Relaxed structures from a DFT study of an adlayer of CO on Al-terminated Al3Ta(110)

They can include metastable forms and reference structures, such as a clean host or a free molecule. Learned potentials proposed many of the starting structures, and made any amorphous part.

A slab (Al66C9O9Ta18), relaxed in rev-vdW-DF2 with the first 48 atoms held:
102
Lattice="10.8783 0 0 -2.7196 12.8247 0 0 0 25" pbc="T T F"
Al 1.36 2.138 6
Al 4.079 2.138 6
Al 6.799 2.138 6
Al 9.518 2.138 6
Al -1.36 6.412 6
Al 1.36 6.412 6
Al 4.079 6.412 6
Al 6.799 6.412 6
Al -1.36 10.687 6
Al 1.36 10.687 6
Al 4.079 10.687 6
Al 6.799 10.687 6
Al 0 0 7.36
Ta 2.72 0 7.36
Al 5.439 0 7.36
Ta 8.159 0 7.36
Ta 0 4.275 7.36
Al 2.72 4.275 7.36
Ta 5.439 4.275 7.36
Al 8.159 4.275 7.36
Al 0 8.55 7.36
Ta 2.72 8.55 7.36
Al 5.439 8.55 7.36
Ta 8.159 8.55 7.36
Al 1.36 2.138 8.72
Al 4.079 2.138 8.72
Al 6.799 2.138 8.72
Al 9.518 2.138 8.72
Al -1.36 6.412 8.72
Al 1.36 6.412 8.72
Al 4.079 6.412 8.72
Al 6.799 6.412 8.72
Al -1.36 10.687 8.72
Al 1.36 10.687 8.72
Al 4.079 10.687 8.72
Al 6.799 10.687 8.72
Ta 0 0 10.079
Al 2.72 0 10.079
Ta 5.439 0 10.079
Al 8.159 0 10.079
Al 0 4.275 10.079
Ta 2.72 4.275 10.079
Al 5.439 4.275 10.079
Ta 8.159 4.275 10.079
Ta 0 8.55 10.079
Al 2.72 8.55 10.079
Ta 5.439 8.55 10.079
Al 8.159 8.55 10.079
Al 1.36 2.137 11.422
Al 4.079 2.138 11.438
Al 6.799 2.138 11.422
Al 9.519 2.138 11.407
Al 1.357 6.406 11.417
Al 4.087 6.407 11.416
Al 1.352 10.692 11.416
Al 4.082 10.694 11.418
Al 6.805 6.413 11.459
Al 9.516 6.404 11.461
Al -1.366 10.687 11.46
Al 6.801 10.695 11.461
Ta 5.464 4.298 12.822
Ta 2.719 8.55 12.79
Ta -0.024 12.802 12.822
Ta 8.162 0.025 12.857
Ta -0.003 4.25 12.858
Al 8.167 4.29 12.93
Ta 8.158 8.55 12.858
Al 8.151 12.81 12.93
Al 5.423 0.009 13.001
Al 2.737 4.266 13.001
Al 5.415 8.548 12.983
Al 0.023 8.552 12.982
Al 1.418 2.132 14.09
Al 4.08 2.138 14.136
Al 6.741 2.143 14.09
Al 9.519 2.138 14.142
Al 1.401 6.42 14.089
Al 4.044 6.411 14.095
Al 1.396 10.69 14.095
Al 4.038 10.679 14.09
Al -1.259 6.473 14.204
Al 6.714 6.476 14.201
Al -1.274 10.624 14.202
Al 6.698 10.627 14.204
C 0.27 4.316 14.9
C 5.327 4.314 14.885
C 2.713 8.55 14.854
C 8.157 8.55 14.908
C 0.114 12.785 14.885
C 5.17 12.784 14.899
C 8.183 5.734 15.544
C 8.135 11.367 15.543
O 2.71 8.55 16.038
O 5.249 4.302 16.063
O 0.418 4.358 16.073
O 8.157 8.55 16.096
O 5.022 12.742 16.072
O 0.193 12.798 16.063
C 9.519 2.138 16.154
O 8.18 4.952 16.438
O 8.138 12.15 16.436
O 9.518 2.139 17.294

A slab (Al66C9O9Ta18), relaxed in rev-vdW-DF2 with the first 48 atoms held:
102
Lattice="10.8783 0 0 -2.7196 12.8247 0 0 0 25" pbc="T T F"
Al 1.36 2.138 6
Al 4.079 2.138 6
Al 6.799 2.138 6
Al 9.518 2.138 6
Al -1.36 6.412 6
Al 1.36 6.412 6
Al 4.079 6.412 6
Al 6.799 6.412 6
Al -1.36 10.687 6
Al 1.36 10.687 6
Al 4.079 10.687 6
Al 6.799 10.687 6
Al 0 0 7.36
Ta 2.72 0 7.36
Al 5.439 0 7.36
Ta 8.159 0 7.36
Ta 0 4.275 7.36
Al 2.72 4.275 7.36
Ta 5.439 4.275 7.36
Al 8.159 4.275 7.36
Al 0 8.55 7.36
Ta 2.72 8.55 7.36
Al 5.439 8.55 7.36
Ta 8.159 8.55 7.36
Al 1.36 2.138 8.72
Al 4.079 2.138 8.72
Al 6.799 2.138 8.72
Al 9.518 2.138 8.72
Al -1.36 6.412 8.72
Al 1.36 6.412 8.72
Al 4.079 6.412 8.72
Al 6.799 6.412 8.72
Al -1.36 10.687 8.72
Al 1.36 10.687 8.72
Al 4.079 10.687 8.72
Al 6.799 10.687 8.72
Ta 0 0 10.079
Al 2.72 0 10.079
Ta 5.439 0 10.079
Al 8.159 0 10.079
Al 0 4.275 10.079
Ta 2.72 4.275 10.079
Al 5.439 4.275 10.079
Ta 8.159 4.275 10.079
Ta 0 8.55 10.079
Al 2.72 8.55 10.079
Ta 5.439 8.55 10.079
Al 8.159 8.55 10.079
Al 1.348 2.139 11.404
Al 4.077 2.135 11.415
Al -1.36 6.412 11.43
Al 1.358 6.414 11.45
Al 4.077 6.409 11.431
Al 6.798 6.411 11.406
Al -1.355 10.684 11.411
Al 1.364 10.692 11.393
Al 4.082 10.687 11.443
Al 9.508 2.142 11.452
Al 6.794 2.15 11.459
Al 6.798 10.676 11.452
Ta -0.013 12.813 12.68
Al 0.018 0.008 12.938
Ta 8.147 0.002 12.853
Ta -0.016 4.235 12.852
Ta 5.426 4.282 12.879
Al 8.146 4.264 12.935
Ta 8.169 8.539 12.877
Ta 2.729 8.612 12.869
Al 5.451 8.554 12.922
Al 2.7 4.247 13.007
Al 0.01 8.553 13.011
Al 2.671 12.813 12.95
Al 1.4 2.02 14.066
Al 4.027 2.004 14.077
Al -1.31 6.403 14.098
Al 4.009 6.404 14.097
Al 6.788 6.416 14.139
Al 4.045 10.732 14.149
Al -1.345 10.823 14.058
Al 1.282 10.769 14.117
Al 6.694 2.081 14.193
Al 9.583 2.076 14.177
Al 1.354 6.408 14.154
Al 6.882 10.736 14.183
C 8.131 0.009 14.906
C 0.159 4.179 14.917
C 5.142 4.184 14.924
C 2.657 8.591 14.934
C 8.48 8.638 14.918
C 8.117 2.804 15.552
C 5.448 10.034 15.559
O 8.126 0.001 16.093
O 0.25 4.184 16.093
O 4.998 4.155 16.096
C 6.786 6.429 16.149
O 2.609 8.56 16.113
O 8.638 8.675 16.089
C 1.553 11.162 16.076
O 8.138 3.573 16.456
O 5.459 9.28 16.476
O 1.653 11.555 17.148
O 6.786 6.435 17.29

A slab (Al66C9O9Ta18), relaxed in rev-vdW-DF2 with the first 48 atoms held:
102
Lattice="10.8783 0 0 -2.7196 12.8247 0 0 0 25" pbc="T T F"
Al 1.36 2.138 6
Al 4.079 2.138 6
Al 6.799 2.138 6
Al 9.518 2.138 6
Al -1.36 6.412 6
Al 1.36 6.412 6
Al 4.079 6.412 6
Al 6.799 6.412 6
Al -1.36 10.687 6
Al 1.36 10.687 6
Al 4.079 10.687 6
Al 6.799 10.687 6
Al 0 0 7.36
Ta 2.72 0 7.36
Al 5.439 0 7.36
Ta 8.159 0 7.36
Ta 0 4.275 7.36
Al 2.72 4.275 7.36
Ta 5.439 4.275 7.36
Al 8.159 4.275 7.36
Al 0 8.55 7.36
Ta 2.72 8.55 7.36
Al 5.439 8.55 7.36
Ta 8.159 8.55 7.36
Al 1.36 2.138 8.72
Al 4.079 2.138 8.72
Al 6.799 2.138 8.72
Al 9.518 2.138 8.72
Al -1.36 6.412 8.72
Al 1.36 6.412 8.72
Al 4.079 6.412 8.72
Al 6.799 6.412 8.72
Al -1.36 10.687 8.72
Al 1.36 10.687 8.72
Al 4.079 10.687 8.72
Al 6.799 10.687 8.72
Ta 0 0 10.079
Al 2.72 0 10.079
Ta 5.439 0 10.079
Al 8.159 0 10.079
Al 0 4.275 10.079
Ta 2.72 4.275 10.079
Al 5.439 4.275 10.079
Ta 8.159 4.275 10.079
Ta 0 8.55 10.079
Al 2.72 8.55 10.079
Ta 5.439 8.55 10.079
Al 8.159 8.55 10.079
Al 1.352 2.143 11.416
Al 4.082 2.144 11.418
Al -1.36 6.412 11.422
Al 1.36 6.412 11.438
Al 4.08 6.413 11.422
Al 6.799 6.412 11.407
Al -1.362 10.681 11.417
Al 1.368 10.682 11.416
Al 6.801 2.146 11.461
Al 9.512 2.138 11.46
Al 4.086 10.688 11.459
Al 6.797 10.679 11.46
Ta 2.719 0 12.79
Ta -0.025 4.252 12.822
Ta 2.744 8.573 12.822
Ta 8.158 0 12.858
Ta 5.443 4.3 12.858
Al 8.15 4.259 12.931
Ta 8.156 8.525 12.858
Al 5.448 8.566 12.931
Al 0.023 0.002 12.983
Al 2.703 4.284 13.002
Al 0.017 8.541 13.001
Al 2.695 12.823 12.983
Al 1.395 2.141 14.095
Al 4.038 2.129 14.09
Al -1.301 6.407 14.089
Al 1.36 6.413 14.136
Al 4.022 6.418 14.091
Al 6.8 6.413 14.142
Al -1.319 10.695 14.089
Al 1.324 10.687 14.095
Al 6.699 2.076 14.204
Al 9.604 2.074 14.202
Al 6.899 10.747 14.204
Al 3.994 10.751 14.201
C 2.707 0.001 14.855
C 8.16 0 14.908
C 0.109 4.237 14.886
C 5.175 4.233 14.901
C 2.603 8.591 14.886
C 8.435 8.59 14.899
C 8.135 2.812 15.547
C 5.463 10.013 15.548
O 2.7 0.001 16.038
O 8.162 0 16.096
O 0.186 4.249 16.064
O 5.03 4.192 16.074
O 2.524 8.579 16.063
O 8.587 8.632 16.072
C 6.793 6.421 16.154
O 8.138 3.588 16.446
O 5.458 9.236 16.446
O 6.791 6.426 17.295

A slab (Al66C9O9Ta18), relaxed in rev-vdW-DF2 with the first 48 atoms held:
102
Lattice="10.8783 0 0 -2.7196 12.8247 0 0 0 25" pbc="T T F"
Al 1.36 2.138 6
Al 4.079 2.138 6
Al 6.799 2.138 6
Al 9.518 2.138 6
Al -1.36 6.412 6
Al 1.36 6.412 6
Al 4.079 6.412 6
Al 6.799 6.412 6
Al -1.36 10.687 6
Al 1.36 10.687 6
Al 4.079 10.687 6
Al 6.799 10.687 6
Al 0 0 7.36
Ta 2.72 0 7.36
Al 5.439 0 7.36
Ta 8.159 0 7.36
Ta 0 4.275 7.36
Al 2.72 4.275 7.36
Ta 5.439 4.275 7.36
Al 8.159 4.275 7.36
Al 0 8.55 7.36
Ta 2.72 8.55 7.36
Al 5.439 8.55 7.36
Ta 8.159 8.55 7.36
Al 1.36 2.138 8.72
Al 4.079 2.138 8.72
Al 6.799 2.138 8.72
Al 9.518 2.138 8.72
Al -1.36 6.412 8.72
Al 1.36 6.412 8.72
Al 4.079 6.412 8.72
Al 6.799 6.412 8.72
Al -1.36 10.687 8.72
Al 1.36 10.687 8.72
Al 4.079 10.687 8.72
Al 6.799 10.687 8.72
Ta 0 0 10.079
Al 2.72 0 10.079
Ta 5.439 0 10.079
Al 8.159 0 10.079
Al 0 4.275 10.079
Ta 2.72 4.275 10.079
Al 5.439 4.275 10.079
Ta 8.159 4.275 10.079
Ta 0 8.55 10.079
Al 2.72 8.55 10.079
Ta 5.439 8.55 10.079
Al 8.159 8.55 10.079
Al 4.08 2.119 11.421
Al 6.797 2.143 11.392
Al 9.517 2.152 11.401
Al 1.352 6.416 11.396
Al 4.073 6.409 11.408
Al 9.513 6.424 11.418
Al 4.084 10.692 11.441
Al 6.812 10.693 11.426
Al 1.356 2.136 11.469
Al 6.793 6.413 11.456
Al -1.347 10.684 11.457
Al 1.364 10.67 11.463
Ta 8.178 0.066 12.829
Ta 5.381 4.232 12.842
Ta -0.053 4.326 12.843
Ta 8.182 8.571 12.817
Ta 0.031 12.764 12.844
Ta 2.723 8.526 12.854
Al 0.008 8.568 12.92
Al 0.03 0.003 12.996
Al 2.657 4.253 13.002
Al 8.099 4.304 12.98
Al 5.467 8.573 13.004
Al 2.75 12.817 13.001
Al 9.601 2.119 14.043
Al 3.992 2.116 14.085
Al 6.784 2.152 14.114
Al 1.357 6.426 14.119
Al 9.433 6.43 14.085
Al 4.146 6.451 14.051
Al 4.152 10.726 14.144
Al 6.778 10.694 14.115
Al 1.364 2.146 14.215
Al 6.786 6.389 14.184
Al -1.43 10.724 14.199
Al 1.491 10.721 14.225
C 8.35 0.032 14.875
C -0.396 4.272 14.872
C 5.016 4.275 14.866
C 2.99 8.577 14.893
C 8.028 8.588 14.877
C 0.027 12.762 14.897
C 0.091 9.954 15.547
C 7.165 2.509 16.049
O -0.576 4.235 16.045
O 4.821 4.304 16.037
O 8.439 0.016 16.058
C 1.502 6.28 16.113
O 3.133 8.591 16.068
O 7.941 8.588 16.056
O 0.025 12.811 16.083
O 0.035 9.174 16.441
O 7.351 2.819 17.136
O 1.576 6.125 17.243

A slab (Al66C12O12Ta18), relaxed in rev-vdW-DF2 with the first 48 atoms held:
108
Lattice="10.8783 0 0 -2.7196 12.8247 0 0 0 25" pbc="T T F"
Al 1.36 2.138 6
Al 4.079 2.138 6
Al 6.799 2.138 6
Al 9.518 2.138 6
Al -1.36 6.412 6
Al 1.36 6.412 6
Al 4.079 6.412 6
Al 6.799 6.412 6
Al -1.36 10.687 6
Al 1.36 10.687 6
Al 4.079 10.687 6
Al 6.799 10.687 6
Al 0 0 7.36
Ta 2.72 0 7.36
Al 5.439 0 7.36
Ta 8.159 0 7.36
Ta 0 4.275 7.36
Al 2.72 4.275 7.36
Ta 5.439 4.275 7.36
Al 8.159 4.275 7.36
Al 0 8.55 7.36
Ta 2.72 8.55 7.36
Al 5.439 8.55 7.36
Ta 8.159 8.55 7.36
Al 1.36 2.138 8.72
Al 4.079 2.138 8.72
Al 6.799 2.138 8.72
Al 9.518 2.138 8.72
Al -1.36 6.412 8.72
Al 1.36 6.412 8.72
Al 4.079 6.412 8.72
Al 6.799 6.412 8.72
Al -1.36 10.687 8.72
Al 1.36 10.687 8.72
Al 4.079 10.687 8.72
Al 6.799 10.687 8.72
Ta 0 0 10.079
Al 2.72 0 10.079
Ta 5.439 0 10.079
Al 8.159 0 10.079
Al 0 4.275 10.079
Ta 2.72 4.275 10.079
Al 5.439 4.275 10.079
Ta 8.159 4.275 10.079
Ta 0 8.55 10.079
Al 2.72 8.55 10.079
Ta 5.439 8.55 10.079
Al 8.159 8.55 10.079
Al 1.36 2.143 11.405
Al 4.081 2.134 11.419
Al 6.799 2.142 11.405
Al 9.52 2.134 11.419
Al -1.359 6.412 11.399
Al 1.36 6.412 11.403
Al 4.08 6.412 11.399
Al 6.799 6.412 11.403
Al -1.361 10.691 11.417
Al 1.36 10.682 11.405
Al 4.078 10.691 11.418
Al 6.799 10.682 11.405
Ta 2.719 0.001 12.881
Ta 8.157 0 12.881
Ta -0.018 4.279 12.89
Ta 5.421 4.279 12.89
Ta 2.74 8.546 12.891
Ta 8.179 8.546 12.891
Al 5.438 -0.001 12.991
Al 10.877 -0.001 12.992
Al 2.69 4.241 12.962
Al 8.129 4.241 12.963
Al 0.032 8.582 12.964
Al 5.471 8.582 12.963
Al -1.359 6.411 14.019
Al 4.08 6.411 14.019
Al 1.336 2.126 14.144
Al 4.101 2.091 14.078
Al 6.776 2.126 14.144
Al 9.54 2.091 14.077
Al 1.361 6.412 14.141
Al 6.8 6.412 14.141
Al -1.381 10.733 14.073
Al 1.38 10.696 14.143
Al 4.057 10.733 14.074
Al 6.82 10.696 14.143
C 2.709 0.001 14.925
C 8.155 -0.001 14.926
C -0.42 4.265 14.913
C 5.021 4.265 14.914
C 3.151 8.558 14.912
C 8.592 8.559 14.911
C 1.915 2.664 15.974
C 7.354 2.66 15.976
C 0.832 10.178 15.99
C 6.269 10.172 15.988
O 2.704 0 16.116
O -0.637 4.285 16.081
O 4.805 4.286 16.082
C 1.352 6.422 16.145
C 6.798 6.42 16.145
O 3.375 8.54 16.079
O 8.818 8.54 16.078
O 5.434 12.823 16.116
O 2.139 3.132 17.001
O 7.577 3.124 17.004
O 0.615 9.727 17.025
O 6.051 9.716 17.02
O 1.348 6.433 17.289
O 6.798 6.43 17.289

A slab (Al66C12O12Ta18), relaxed in rev-vdW-DF2 with the first 48 atoms held:
108
Lattice="10.8783 0 0 -2.7196 12.8247 0 0 0 25" pbc="T T F"
Al 1.36 2.138 6
Al 4.079 2.138 6
Al 6.799 2.138 6
Al 9.518 2.138 6
Al -1.36 6.412 6
Al 1.36 6.412 6
Al 4.079 6.412 6
Al 6.799 6.412 6
Al -1.36 10.687 6
Al 1.36 10.687 6
Al 4.079 10.687 6
Al 6.799 10.687 6
Al 0 0 7.36
Ta 2.72 0 7.36
Al 5.439 0 7.36
Ta 8.159 0 7.36
Ta 0 4.275 7.36
Al 2.72 4.275 7.36
Ta 5.439 4.275 7.36
Al 8.159 4.275 7.36
Al 0 8.55 7.36
Ta 2.72 8.55 7.36
Al 5.439 8.55 7.36
Ta 8.159 8.55 7.36
Al 1.36 2.138 8.72
Al 4.079 2.138 8.72
Al 6.799 2.138 8.72
Al 9.518 2.138 8.72
Al -1.36 6.412 8.72
Al 1.36 6.412 8.72
Al 4.079 6.412 8.72
Al 6.799 6.412 8.72
Al -1.36 10.687 8.72
Al 1.36 10.687 8.72
Al 4.079 10.687 8.72
Al 6.799 10.687 8.72
Ta 0 0 10.079
Al 2.72 0 10.079
Ta 5.439 0 10.079
Al 8.159 0 10.079
Al 0 4.275 10.079
Ta 2.72 4.275 10.079
Al 5.439 4.275 10.079
Ta 8.159 4.275 10.079
Ta 0 8.55 10.079
Al 2.72 8.55 10.079
Ta 5.439 8.55 10.079
Al 8.159 8.55 10.079
Al 1.348 2.141 11.4
Al 4.08 2.13 11.409
Al 6.797 2.147 11.401
Al 9.514 2.144 11.409
Al -1.355 6.409 11.416
Al 1.357 6.397 11.397
Al 4.077 6.412 11.394
Al 6.797 6.416 11.403
Al -1.361 10.69 11.442
Al 1.349 10.668 11.445
Al 4.079 10.698 11.426
Al 6.809 10.695 11.45
Ta 8.159 0.032 12.841
Ta 2.72 8.523 12.848
Ta -0.031 4.268 12.9
Ta 5.408 4.281 12.89
Al 0.024 8.549 12.896
Ta 8.175 8.578 12.875
Ta -0.016 12.789 12.888
Al 8.147 12.811 12.888
Al 5.45 0.002 12.98
Al 2.677 4.255 12.985
Al 8.123 4.293 12.973
Al 5.44 8.575 12.981
Al 4.089 2.092 14.047
Al 4.093 6.438 14.01
Al 1.355 2.104 14.137
Al 9.527 2.089 14.054
Al 6.784 2.158 14.139
Al 1.357 6.415 14.14
Al 6.779 6.438 14.134
Al -1.351 6.467 14.064
Al 4.085 10.705 14.104
Al -1.34 10.667 14.193
Al 1.489 10.721 14.192
Al 6.687 10.652 14.197
C -0.479 4.26 14.918
C 4.957 4.296 14.901
C 3.01 8.565 14.884
C 8.087 8.627 14.923
C 0.12 12.744 14.938
C 5.311 12.772 14.889
C 0.19 9.898 15.557
C 8.143 11.42 15.568
C 7.229 6.043 16.042
C 1.694 2.426 16.083
C 7.046 2.437 16.111
O -0.714 4.253 16.082
O 4.693 4.309 16.061
C 1.501 6.268 16.137
O 3.176 8.578 16.059
O 8.041 8.626 16.11
O 5.23 12.747 16.073
O 0.193 12.767 16.122
O 0.128 9.107 16.433
O 8.123 12.171 16.481
O 7.425 5.688 17.115
O 7.153 2.696 17.221
O 1.827 2.757 17.171
O 1.561 6.095 17.265

A slab (Al66C12O12Ta18), relaxed in rev-vdW-DF2 with the first 48 atoms held:
108
Lattice="10.8783 0 0 -2.7196 12.8247 0 0 0 25" pbc="T T F"
Al 1.36 2.138 6
Al 4.079 2.138 6
Al 6.799 2.138 6
Al 9.518 2.138 6
Al -1.36 6.412 6
Al 1.36 6.412 6
Al 4.079 6.412 6
Al 6.799 6.412 6
Al -1.36 10.687 6
Al 1.36 10.687 6
Al 4.079 10.687 6
Al 6.799 10.687 6
Al 0 0 7.36
Ta 2.72 0 7.36
Al 5.439 0 7.36
Ta 8.159 0 7.36
Ta 0 4.275 7.36
Al 2.72 4.275 7.36
Ta 5.439 4.275 7.36
Al 8.159 4.275 7.36
Al 0 8.55 7.36
Ta 2.72 8.55 7.36
Al 5.439 8.55 7.36
Ta 8.159 8.55 7.36
Al 1.36 2.138 8.72
Al 4.079 2.138 8.72
Al 6.799 2.138 8.72
Al 9.518 2.138 8.72
Al -1.36 6.412 8.72
Al 1.36 6.412 8.72
Al 4.079 6.412 8.72
Al 6.799 6.412 8.72
Al -1.36 10.687 8.72
Al 1.36 10.687 8.72
Al 4.079 10.687 8.72
Al 6.799 10.687 8.72
Ta 0 0 10.079
Al 2.72 0 10.079
Ta 5.439 0 10.079
Al 8.159 0 10.079
Al 0 4.275 10.079
Ta 2.72 4.275 10.079
Al 5.439 4.275 10.079
Ta 8.159 4.275 10.079
Ta 0 8.55 10.079
Al 2.72 8.55 10.079
Ta 5.439 8.55 10.079
Al 8.159 8.55 10.079
Al 4.081 2.141 11.438
Al 6.785 2.134 11.443
Al 9.519 2.131 11.418
Al 1.368 2.155 11.439
Al -1.361 6.416 11.39
Al 1.355 6.43 11.405
Al 4.074 6.421 11.414
Al 6.797 6.41 11.404
Al -1.356 10.688 11.448
Al 1.369 10.679 11.443
Al 6.8 10.67 11.438
Al 4.085 10.676 11.455
Ta -0.019 4.31 12.848
Ta 8.172 8.543 12.849
Ta 5.442 12.792 12.818
Ta 2.742 0.032 12.852
Al 5.464 0.035 12.871
Al 2.682 4.295 12.917
Ta 5.407 4.252 12.871
Al 0.016 8.601 12.918
Ta 2.727 8.568 12.877
Al 5.452 8.571 12.926
Al -0.001 0.001 12.955
Al 8.14 4.282 12.987
Al -1.352 6.454 14.006
Al 9.504 2.106 14.082
Al 4.082 6.418 14.059
Al 6.79 6.42 14.145
Al 1.222 2.09 14.17
Al 4.043 2.132 14.178
Al 6.907 2.18 14.192
Al 1.371 6.421 14.152
Al 6.881 10.733 14.162
Al -1.383 10.77 14.162
Al 1.436 10.803 14.177
Al 4.059 10.786 14.197
C 2.623 0.048 14.904
C 5.341 4.183 14.925
C -0.391 4.27 14.873
C 2.805 8.663 14.95
C 8.261 8.65 14.916
C 5.627 12.823 14.864
C 5.489 1.4 15.56
C 2.518 2.85 15.574
C 0.102 10.092 15.566
C 5.49 10.052 15.563
O 8.453 0.056 16.044
O -0.597 4.227 16.039
O 2.562 0.052 16.088
O 5.32 4.176 16.109
O 2.831 8.638 16.126
O 8.301 8.649 16.094
C 6.939 6.332 16.166
C 1.29 6.387 16.172
O 5.486 0.648 16.468
O 2.565 3.603 16.481
O 5.498 9.337 16.508
O 0.061 9.381 16.512
O 1.216 6.34 17.308
O 7.025 6.269 17.301

A slab (Al66C12O12Ta18), relaxed in rev-vdW-DF2 with the first 48 atoms held:
108
Lattice="10.8783 0 0 -2.7196 12.8247 0 0 0 25" pbc="T T F"
Al 1.36 2.138 6
Al 4.079 2.138 6
Al 6.799 2.138 6
Al 9.518 2.138 6
Al -1.36 6.412 6
Al 1.36 6.412 6
Al 4.079 6.412 6
Al 6.799 6.412 6
Al -1.36 10.687 6
Al 1.36 10.687 6
Al 4.079 10.687 6
Al 6.799 10.687 6
Al 0 0 7.36
Ta 2.72 0 7.36
Al 5.439 0 7.36
Ta 8.159 0 7.36
Ta 0 4.275 7.36
Al 2.72 4.275 7.36
Ta 5.439 4.275 7.36
Al 8.159 4.275 7.36
Al 0 8.55 7.36
Ta 2.72 8.55 7.36
Al 5.439 8.55 7.36
Ta 8.159 8.55 7.36
Al 1.36 2.138 8.72
Al 4.079 2.138 8.72
Al 6.799 2.138 8.72
Al 9.518 2.138 8.72
Al -1.36 6.412 8.72
Al 1.36 6.412 8.72
Al 4.079 6.412 8.72
Al 6.799 6.412 8.72
Al -1.36 10.687 8.72
Al 1.36 10.687 8.72
Al 4.079 10.687 8.72
Al 6.799 10.687 8.72
Ta 0 0 10.079
Al 2.72 0 10.079
Ta 5.439 0 10.079
Al 8.159 0 10.079
Al 0 4.275 10.079
Ta 2.72 4.275 10.079
Al 5.439 4.275 10.079
Ta 8.159 4.275 10.079
Ta 0 8.55 10.079
Al 2.72 8.55 10.079
Ta 5.439 8.55 10.079
Al 8.159 8.55 10.079
Al 1.35 2.13 11.45
Al 4.079 2.127 11.425
Al 9.52 2.134 11.443
Al 6.81 2.156 11.445
Al 1.362 6.409 11.403
Al 4.081 6.413 11.394
Al 6.801 6.427 11.398
Al 9.514 6.415 11.415
Al -1.356 10.68 11.411
Al 1.361 10.677 11.401
Al 4.078 10.694 11.41
Al 6.811 10.683 11.4
Ta 5.437 4.302 12.849
Ta 0.003 12.793 12.84
Al 0.015 0.014 12.887
Ta 8.177 0.034 12.887
Ta -0.018 4.246 12.875
Al 8.133 4.274 12.898
Ta 2.75 8.544 12.89
Ta 8.188 8.556 12.901
Al 5.431 -0.001 12.977
Al 2.717 4.253 12.981
Al 0.035 8.536 12.974
Al 5.481 8.573 12.983
Al 4.066 6.391 14.01
Al 4.069 10.735 14.049
Al 4.075 2.12 14.102
Al 1.373 6.39 14.135
Al 6.801 6.41 14.142
Al 9.51 6.36 14.061
Al -1.367 10.738 14.057
Al 1.379 10.67 14.137
Al 6.809 10.723 14.136
Al 6.672 2.101 14.193
Al 1.474 2.172 14.197
Al 9.5 2.154 14.194
C 2.861 0.05 14.888
C 8.052 0.074 14.938
C 0.059 4.191 14.923
C 5.142 4.26 14.885
C 3.193 8.537 14.903
C 8.635 8.567 14.919
C 0.023 1.401 15.568
C 7.973 2.919 15.558
O 2.946 0.075 16.071
O 7.983 0.05 16.122
O 0.1 4.192 16.11
O 4.975 4.245 16.059
C 6.694 6.526 16.144
C 0.999 6.732 16.074
O 3.451 8.525 16.064
O 8.87 8.57 16.083
C 1.027 10.341 16.086
C 6.403 10.348 16.058
O 8.033 3.706 16.437
O 0.043 0.651 16.48
O 6.243 9.981 17.131
O 0.833 7.052 17.161
O 0.873 10.047 17.182
O 6.654 6.674 17.276

A slab (Al66C15O15Ta18), relaxed in rev-vdW-DF2 with the first 48 atoms held:
114
Lattice="10.8783 0 0 -2.7196 12.8247 0 0 0 25" pbc="T T F"
Al 1.36 2.138 6
Al 4.079 2.138 6
Al 6.799 2.138 6
Al 9.518 2.138 6
Al -1.36 6.412 6
Al 1.36 6.412 6
Al 4.079 6.412 6
Al 6.799 6.412 6
Al -1.36 10.687 6
Al 1.36 10.687 6
Al 4.079 10.687 6
Al 6.799 10.687 6
Al 0 0 7.36
Ta 2.72 0 7.36
Al 5.439 0 7.36
Ta 8.159 0 7.36
Ta 0 4.275 7.36
Al 2.72 4.275 7.36
Ta 5.439 4.275 7.36
Al 8.159 4.275 7.36
Al 0 8.55 7.36
Ta 2.72 8.55 7.36
Al 5.439 8.55 7.36
Ta 8.159 8.55 7.36
Al 1.36 2.138 8.72
Al 4.079 2.138 8.72
Al 6.799 2.138 8.72
Al 9.518 2.138 8.72
Al -1.36 6.412 8.72
Al 1.36 6.412 8.72
Al 4.079 6.412 8.72
Al 6.799 6.412 8.72
Al -1.36 10.687 8.72
Al 1.36 10.687 8.72
Al 4.079 10.687 8.72
Al 6.799 10.687 8.72
Ta 0 0 10.079
Al 2.72 0 10.079
Ta 5.439 0 10.079
Al 8.159 0 10.079
Al 0 4.275 10.079
Ta 2.72 4.275 10.079
Al 5.439 4.275 10.079
Ta 8.159 4.275 10.079
Ta 0 8.55 10.079
Al 2.72 8.55 10.079
Ta 5.439 8.55 10.079
Al 8.159 8.55 10.079
Al 4.078 2.138 11.433
Al 6.781 2.124 11.43
Al 9.517 2.138 11.405
Al 1.375 2.151 11.433
Al -1.357 6.412 11.432
Al 1.348 6.43 11.437
Al 4.07 6.413 11.409
Al 6.808 6.4 11.43
Al -1.371 10.7 11.43
Al 1.367 10.687 11.409
Al 4.089 10.67 11.436
Al 6.794 10.688 11.432
Ta 8.157 8.551 12.839
Al 0.001 0.002 12.903
Ta 2.721 0.02 12.86
Ta -0.012 4.294 12.862
Al 2.716 4.284 12.894
Ta 5.434 4.256 12.86
Al 8.154 4.272 12.902
Al 5.42 8.539 12.901
Al 0.014 8.562 12.902
Ta 2.717 8.55 12.882
Al 2.72 12.816 12.894
Ta 5.447 12.807 12.861
Al 1.272 2.109 14.136
Al 4.078 2.137 14.14
Al 9.519 2.134 14.142
Al 6.88 2.166 14.132
Al 1.43 6.361 14.143
Al 9.502 6.434 14.134
Al 6.716 6.468 14.133
Al -1.282 10.634 14.134
Al 4.004 10.739 14.143
Al 6.81 10.666 14.134
Al 4.077 6.385 14.154
Al 1.358 10.719 14.156
C 2.681 0.111 14.911
C 5.475 4.168 14.913
C -0.012 4.37 14.916
C 2.715 8.553 14.927
C 8.156 8.553 14.904
C 5.447 12.726 14.914
C 5.565 1.401 15.514
C 2.596 2.877 15.513
C 0.119 7.13 15.526
C 5.318 9.971 15.525
C 8.284 11.351 15.545
C 8.026 5.762 15.551
O 2.652 0.161 16.094
O 5.504 4.12 16.095
O -0.001 4.402 16.099
O 2.715 8.555 16.111
O 8.155 8.553 16.085
O 5.435 12.691 16.097
C 9.457 2.164 16.189
C 4.153 6.382 16.208
C 1.268 10.719 16.209
O 5.486 0.673 16.442
O 2.671 3.607 16.439
O 8.099 5.088 16.517
O 0.043 7.84 16.466
O 5.39 9.26 16.465
O 8.209 12.039 16.502
O 9.42 2.183 17.326
O 4.195 6.382 17.344
O 1.219 10.718 17.345
